Relaxed structures from a DFT study of Ni(CH3CH(CH3)NCHCHNC(CH3)CH3)(iPr-dad) adsorbed on Ni/Si-terminated NiSi(111) precovered with 13.0 Si per nm²

They can include metastable forms and reference structures, such as a clean host or a free molecule. Learned potentials proposed many of the starting structures, and made any amorphous part.

A slab (C16H31N4Ni57Si84), relaxed in rev-vdW-DF2 with the first 68 atoms held:
192
Lattice="12.7812 0 0 -2.3901 12.0786 0 0 0 30" pbc="T T F"
Si 12.391 1.375 6
Si 5.402 4.395 6
Si 11.195 7.415 6
Si 4.207 10.434 6
Ni 7.761 0.351 6.214
Ni 0.773 3.371 6.214
Ni 6.566 6.391 6.214
Ni -0.422 9.41 6.214
Si 2.795 2.331 6.349
Si 8.588 5.351 6.349
Si 1.6 8.37 6.349
Si 7.393 11.39 6.349
Si 8.068 2.721 6.425
Si 1.08 5.741 6.425
Si 6.873 8.76 6.425
Si -0.115 11.78 6.425
Ni 10.09 1.681 6.56
Ni 3.102 4.701 6.56
Ni 8.895 7.721 6.56
Ni 1.907 10.74 6.56
Si 5.46 0.657 6.774
Si 11.253 3.677 6.774
Si 4.265 6.697 6.774
Si 10.058 9.716 6.774
Ni 4.741 2.824 7.511
Ni 10.534 5.844 7.511
Ni 3.546 8.863 7.511
Ni 9.339 11.883 7.511
Ni 1.213 1.257 7.78
Ni 7.007 4.277 7.78
Ni 0.018 7.296 7.78
Ni 5.811 10.316 7.78
Si 7.483 0.404 8.517
Si 0.494 3.424 8.517
Si 6.288 6.443 8.517
Si -0.701 9.463 8.517
Ni 8.646 2.4 8.731
Ni 1.658 5.42 8.731
Ni 7.451 8.439 8.731
Ni 0.463 11.459 8.731
Si 10.668 1.36 8.866
Si 3.16 1.75 8.942
Si 3.68 4.379 8.866
Si 8.953 4.77 8.942
Si 9.473 7.399 8.866
Si 1.965 7.789 8.942
Si 2.485 10.419 8.866
Si 7.758 10.809 8.942
Ni 5.182 0.71 9.077
Ni 10.975 3.73 9.077
Ni 3.987 6.749 9.077
Ni 9.78 9.769 9.077
Si 6.345 2.706 9.291
Si -0.643 5.725 9.291
Si 5.15 8.745 9.291
Si -1.838 11.765 9.291
Ni -0.167 1.853 10.028
Ni 5.627 4.873 10.028
Ni -1.362 7.892 10.028
Ni 4.432 10.912 10.028
Ni 9.087 0.286 10.296
Ni 2.099 3.305 10.296
Ni 7.892 6.325 10.296
Ni 0.903 9.345 10.296
Si 8.368 2.453 11.033
Si 1.38 5.472 11.033
Si 7.173 8.492 11.033
Si 0.185 11.512 11.033
Ni 9.533 4.476 11.25
Ni 8.329 10.494 11.239
Ni 3.712 1.462 11.301
Ni 2.503 7.509 11.28
Si 5.731 0.4 11.359
Si 11.539 3.392 11.37
Si 4.508 6.419 11.355
Si 9.858 6.814 11.442
Si 10.357 9.445 11.364
Si 11.044 0.762 11.48
Si 4.044 3.797 11.489
Si 2.843 9.839 11.483
Ni -0.926 5.758 11.623
Ni 4.847 8.775 11.616
Ni -2.13 11.807 11.609
Ni 6.064 2.756 11.671
Si 7.248 4.735 11.727
Si 1.418 1.746 11.84
Si 0.226 7.786 11.829
Si 6.049 10.759 11.767
Ni 7.703 0.836 12.509
Ni 6.471 6.896 12.487
Ni 0.668 3.911 12.575
Ni -0.518 9.953 12.566
Ni 8.789 8.353 12.739
Ni 9.955 2.302 12.767
Ni 2.938 5.356 12.799
Ni 1.755 11.372 12.802
Si 9.153 4.327 13.593
Si 8.008 10.428 13.583
Si 3.344 1.293 13.653
Si 2.166 7.383 13.681
Ni 10.287 6.385 13.816
Ni 4.557 3.387 13.912
Ni 6.843 4.651 13.942
Si 4.871 5.794 13.864
Si 5.511 8.399 13.928
Ni 3.369 9.447 13.86
Si -1.437 11.558 13.884
Si 3.704 11.807 13.871
Ni 11.546 0.449 13.953
Si 6.773 2.31 14.015
Si 11.823 2.841 13.954
Si -0.341 5.529 13.988
Si 10.584 8.937 14.013
Ni 1.087 1.758 14.148
Ni -0.154 7.867 14.105
Ni 5.735 10.696 14.052
Si 7.982 6.778 14.193
Si 9.238 0.759 14.303
Si 2.223 3.837 14.355
Si 0.959 10.002 14.445
Si 9.471 10.768 15.601
Si 4.252 2.229 15.868
Si 7.905 4.073 15.914
Si 10.012 5.239 15.883
Si 3.158 8.286 15.871
Si 5.475 4.43 16.012
Si 0.926 4.971 15.999
Si 6.996 10.069 15.956
Si 4.418 10.403 16.041
Si 6.015 0.633 16.086
Si 12.377 1.244 16.061
Si 8.068 1.748 16.099
Si 5.074 6.851 16.056
Si 0.943 7.337 16.09
Si 11.762 3.654 16.213
Si 7.341 7.742 16.247
Si -1.211 8.547 16.228
Si 2.137 1.238 16.355
Si -0.325 10.858 16.445
Si 9.635 7.306 17.012
Ni 10.388 11.523 17.568
H 2.469 3.628 17.792
H 2.295 10.114 17.795
H 9.495 1.382 18.074
N 0.399 10.848 18.051
N 2.067 1.631 18.152
C 2.315 2.992 18.684
C 1.65 10.381 18.65
H 4.902 0.296 18.809
H 4.46 2.673 18.912
H 0.205 3.515 18.904
H 1.062 8.301 18.904
C -0.625 11.385 18.878
C 1.563 0.686 18.997
H 11.793 1.637 18.976
C 9.663 7.36 18.987
N 8.965 11.688 18.962
H 7.575 6.652 19.095
H -0.956 7.576 19.087
N 9.528 8.785 19.083
C 9.68 1.476 19.155
H 11.258 5.888 19.217
C 8.374 9.325 19.331
H 9.582 2.541 19.421
H 8.808 5.426 19.437
C 8.191 10.755 19.434
C 2.349 11.489 19.441
C 11.079 0.98 19.493
C 3.605 3.024 19.508
C 1.144 3.581 19.475
C 11.039 6.931 19.498
C 1.468 9.125 19.508
C 8.554 6.488 19.573
H 7.484 8.73 19.592
H 8.89 0.919 19.684
H 1.343 4.645 19.672
H -1.042 10.753 19.676
H 3.818 4.052 19.842
H 3.327 11.137 19.806
H 0.998 1.039 19.865
H 2.437 8.801 19.921
H 7.322 11.043 20.046
H 1.747 11.794 20.312
H 3.514 2.38 20.397
H 1.009 3.086 20.45
H 0.785 9.309 20.353
H 11.073 7.009 20.599
H 8.448 6.68 20.657
C 11.342 1.045 21.001
H 12.318 0.612 21.267
H 11.32 2.092 21.339
H 10.57 0.494 21.56

A slab (C16H31N4Ni57Si84), relaxed in rev-vdW-DF2 with the first 68 atoms held:
192
Lattice="12.7812 0 0 -2.3901 12.0786 0 0 0 30" pbc="T T F"
Si 12.391 1.375 6
Si 5.402 4.395 6
Si 11.195 7.415 6
Si 4.207 10.434 6
Ni 7.761 0.351 6.214
Ni 0.773 3.371 6.214
Ni 6.566 6.391 6.214
Ni -0.422 9.41 6.214
Si 2.795 2.331 6.349
Si 8.588 5.351 6.349
Si 1.6 8.37 6.349
Si 7.393 11.39 6.349
Si 8.068 2.721 6.425
Si 1.08 5.741 6.425
Si 6.873 8.76 6.425
Si -0.115 11.78 6.425
Ni 10.09 1.681 6.56
Ni 3.102 4.701 6.56
Ni 8.895 7.721 6.56
Ni 1.907 10.74 6.56
Si 5.46 0.657 6.774
Si 11.253 3.677 6.774
Si 4.265 6.697 6.774
Si 10.058 9.716 6.774
Ni 4.741 2.824 7.511
Ni 10.534 5.844 7.511
Ni 3.546 8.863 7.511
Ni 9.339 11.883 7.511
Ni 1.213 1.257 7.78
Ni 7.007 4.277 7.78
Ni 0.018 7.296 7.78
Ni 5.811 10.316 7.78
Si 7.483 0.404 8.517
Si 0.494 3.424 8.517
Si 6.288 6.443 8.517
Si -0.701 9.463 8.517
Ni 8.646 2.4 8.731
Ni 1.658 5.42 8.731
Ni 7.451 8.439 8.731
Ni 0.463 11.459 8.731
Si 10.668 1.36 8.866
Si 3.16 1.75 8.942
Si 3.68 4.379 8.866
Si 8.953 4.77 8.942
Si 9.473 7.399 8.866
Si 1.965 7.789 8.942
Si 2.485 10.419 8.866
Si 7.758 10.809 8.942
Ni 5.182 0.71 9.077
Ni 10.975 3.73 9.077
Ni 3.987 6.749 9.077
Ni 9.78 9.769 9.077
Si 6.345 2.706 9.291
Si -0.643 5.725 9.291
Si 5.15 8.745 9.291
Si -1.838 11.765 9.291
Ni -0.167 1.853 10.028
Ni 5.627 4.873 10.028
Ni -1.362 7.892 10.028
Ni 4.432 10.912 10.028
Ni 9.087 0.286 10.296
Ni 2.099 3.305 10.296
Ni 7.892 6.325 10.296
Ni 0.903 9.345 10.296
Si 8.368 2.453 11.033
Si 1.38 5.472 11.033
Si 7.173 8.492 11.033
Si 0.185 11.512 11.033
Ni 3.712 1.464 11.288
Ni 9.514 4.478 11.319
Ni 2.513 7.508 11.285
Ni 8.317 10.506 11.256
Si 5.748 0.398 11.363
Si 11.517 3.387 11.361
Si 4.533 6.43 11.354
Si 10.32 9.436 11.366
Si 11.035 0.77 11.52
Si 4.025 3.813 11.474
Si 9.85 6.807 11.462
Si 2.856 9.842 11.466
Ni 6.029 2.749 11.613
Ni -0.926 5.767 11.643
Ni 4.862 8.788 11.641
Ni -2.128 11.813 11.607
Si 1.432 1.734 11.784
Si 7.229 4.731 11.764
Si 0.237 7.775 11.818
Si 6.027 10.787 11.787
Ni 0.694 3.895 12.475
Ni 6.491 6.894 12.523
Ni -0.542 9.939 12.516
Ni 7.705 0.865 12.557
Ni 9.95 2.306 12.822
Ni 2.938 5.372 12.781
Ni 8.745 8.326 12.757
Ni 1.77 11.406 12.757
Si 7.991 10.52 13.559
Si 3.341 1.298 13.69
Si 9.119 4.284 13.724
Si 2.181 7.389 13.695
Si 6.618 2.353 13.87
Si 11.83 2.957 13.934
Ni 4.473 3.4 13.907
Si 4.858 5.8 13.853
Ni 10.267 6.401 13.855
Si 5.477 8.385 13.947
Ni 3.363 9.459 13.873
Si -1.481 11.492 13.938
Si 3.677 11.828 13.909
Ni 11.517 0.474 14.037
Ni 1.046 1.766 14.031
Ni 6.816 4.625 14.007
Si -0.418 5.361 14.036
Si 10.596 8.87 13.975
Ni -0.136 7.824 14.093
Ni 5.7 10.763 14.078
Si 2.147 3.853 14.294
Si 7.985 6.767 14.274
Si 1.028 9.926 14.283
Si 9.197 0.824 14.427
Si 9.542 10.61 15.493
Si 6.954 9.613 15.652
Si 4.152 2.234 15.925
Si 10.072 5.111 15.861
Si 3.193 8.341 15.905
Si 2.013 1.169 16.045
Si 12.38 1.615 15.984
Si 5.296 4.426 15.985
Si 1.004 4.964 16.038
Si 5.064 6.862 16.021
Si 5.956 0.695 16.101
Si 7.71 4.099 16.056
Si 1.043 7.308 16.061
Si 4.405 10.459 16.085
Si -0.266 10.853 16.051
Si -1.022 8.558 16.208
Si 8.016 1.788 16.34
Si 7.473 7.423 16.506
Si 11.84 3.888 16.78
H 10.267 0.345 17.11
Si 9.926 7.203 17.054
Ni 8.683 5.087 17.785
H 7.258 10.948 17.891
C 7.639 11.974 18.084
N 8.262 1.57 18.234
N 11.539 4.067 18.508
H 4.803 5.833 18.488
H 0.517 3.002 18.742
N 10.491 7.017 18.726
H 8.571 11.853 18.657
C 9.022 0.67 18.833
C 7.11 2.033 18.925
H -1.658 8.969 18.878
N 7.206 4.538 18.994
C 10.359 4.544 19.125
C 6.708 3.328 19.234
C 9.946 5.865 19.326
H 8.662 8.969 19.308
H 6.536 1.241 19.407
C -0.219 3.485 19.414
H 7.027 6.566 19.4
H 0.925 5.329 19.509
C 5.051 5.77 19.556
C 10.695 8.214 19.566
H 11.467 1.64 19.751
H 9.832 3.817 19.761
C 6.563 5.636 19.77
H 5.799 3.296 19.855
H 4.493 4.921 19.983
H 4.686 6.685 20.048
H 9.226 6.02 20.136
C 9.383 8.789 20.121
C 0.506 4.579 20.197
H -0.116 7.599 20.24
C 8.816 0.343 20.274
C 12.011 2.395 20.334
H 5.606 11.689 20.395
H 9.576 9.745 20.633
C -1.065 7.949 20.669
H 7.333 11.97 20.698
H 8.522 1.239 20.842
H 1.328 4.15 20.791
H 0.058 1.896 20.86
H -0.186 5.087 20.885
H 8.918 8.11 20.853
H 11.332 2.807 21.098
H -0.875 8.867 21.244
C 6.861 5.506 21.271
H 11.348 7.181 21.369
H 7.935 5.376 21.471
H 6.34 4.634 21.695
H 6.513 6.401 21.812

A slab (Ni56Si84), relaxed in rev-vdW-DF2 with the first 68 atoms held:
140
Lattice="12.7812 0 0 -2.3901 12.0786 0 0 0 30" pbc="T T F"
Si 12.391 1.375 6
Si 5.402 4.395 6
Si 11.195 7.415 6
Si 4.207 10.434 6
Ni 7.761 0.351 6.214
Ni 0.773 3.371 6.214
Ni 6.566 6.391 6.214
Ni -0.422 9.41 6.214
Si 2.795 2.331 6.349
Si 8.588 5.351 6.349
Si 1.6 8.37 6.349
Si 7.393 11.39 6.349
Si 8.068 2.721 6.425
Si 1.08 5.741 6.425
Si 6.873 8.76 6.425
Si -0.115 11.78 6.425
Ni 10.09 1.681 6.56
Ni 3.102 4.701 6.56
Ni 8.895 7.721 6.56
Ni 1.907 10.74 6.56
Si 5.46 0.657 6.774
Si 11.253 3.677 6.774
Si 4.265 6.697 6.774
Si 10.058 9.716 6.774
Ni 4.741 2.824 7.511
Ni 10.534 5.844 7.511
Ni 3.546 8.863 7.511
Ni 9.339 11.883 7.511
Ni 1.213 1.257 7.78
Ni 7.007 4.277 7.78
Ni 0.018 7.296 7.78
Ni 5.811 10.316 7.78
Si 7.483 0.404 8.517
Si 0.494 3.424 8.517
Si 6.288 6.443 8.517
Si -0.701 9.463 8.517
Ni 8.646 2.4 8.731
Ni 1.658 5.42 8.731
Ni 7.451 8.439 8.731
Ni 0.463 11.459 8.731
Si 10.668 1.36 8.866
Si 3.16 1.75 8.942
Si 3.68 4.379 8.866
Si 8.953 4.77 8.942
Si 9.473 7.399 8.866
Si 1.965 7.789 8.942
Si 2.485 10.419 8.866
Si 7.758 10.809 8.942
Ni 5.182 0.71 9.077
Ni 10.975 3.73 9.077
Ni 3.987 6.749 9.077
Ni 9.78 9.769 9.077
Si 6.345 2.706 9.291
Si -0.643 5.725 9.291
Si 5.15 8.745 9.291
Si -1.838 11.765 9.291
Ni -0.167 1.853 10.028
Ni 5.627 4.873 10.028
Ni -1.362 7.892 10.028
Ni 4.432 10.912 10.028
Ni 9.087 0.286 10.296
Ni 2.099 3.305 10.296
Ni 7.892 6.325 10.296
Ni 0.903 9.345 10.296
Si 8.368 2.453 11.033
Si 1.38 5.472 11.033
Si 7.173 8.492 11.033
Si 0.185 11.512 11.033
Ni 3.72 1.468 11.304
Ni 9.533 4.476 11.263
Ni 2.506 7.51 11.289
Ni 8.326 10.502 11.259
Si 5.742 0.403 11.358
Si 11.537 3.397 11.358
Si 4.504 6.417 11.361
Si 9.861 6.805 11.449
Si 10.328 9.435 11.359
Si 11.043 0.764 11.475
Si 4.044 3.796 11.507
Si 2.849 9.842 11.467
Ni -0.921 5.754 11.626
Ni 4.85 8.783 11.634
Ni -2.121 11.815 11.627
Ni 6.058 2.754 11.664
Si 7.248 4.728 11.739
Si 1.444 1.74 11.799
Si 0.227 7.772 11.811
Si 6.036 10.774 11.764
Ni 7.701 0.855 12.532
Ni 6.475 6.882 12.483
Ni -0.537 9.924 12.511
Ni 0.676 3.918 12.555
Ni 8.764 8.322 12.749
Ni 9.953 2.29 12.776
Ni 2.943 5.344 12.812
Ni 1.759 11.391 12.764
Si 9.152 4.314 13.607
Si 7.972 10.424 13.582
Si 3.354 1.283 13.721
Si 2.171 7.369 13.685
Ni 10.29 6.347 13.811
Ni 11.507 0.446 13.92
Si 11.833 2.847 13.907
Si 4.877 5.772 13.879
Si 5.52 8.373 13.949
Ni 3.353 9.438 13.874
Si 3.682 11.815 13.864
Ni 1.052 1.706 14.046
Ni 4.518 3.367 13.986
Ni 6.832 4.607 13.959
Si 10.565 8.869 14.023
Ni 5.685 10.681 14.031
Si -1.525 11.422 13.955
Si 6.76 2.269 14.087
Si -0.33 5.409 14.107
Ni -0.17 7.793 14.072
Si 7.977 6.747 14.214
Si 9.191 0.773 14.338
Si 1.029 9.874 14.278
Si 2.157 3.833 14.353
Si 9.381 10.821 15.602
Si 7.92 3.988 15.903
Si 3.127 8.273 15.896
Si 6.932 10.013 15.904
Si 2.061 1.042 16.026
Si 12.36 1.367 16.016
Si 4.189 2.218 15.982
Si 5.484 4.43 16.046
Si 9.937 5.351 15.953
Si 0.915 7.232 16.037
Si 4.357 10.429 16.039
Si -0.335 10.712 16.034
Si 6.041 0.697 16.078
Si 11.762 3.804 16.115
Si 5.082 6.862 16.065
Si 1.08 4.869 16.237
Si 8.193 1.673 16.321
Si 7.358 7.701 16.29
Si -1.244 8.436 16.272
Si 9.618 7.246 17.432
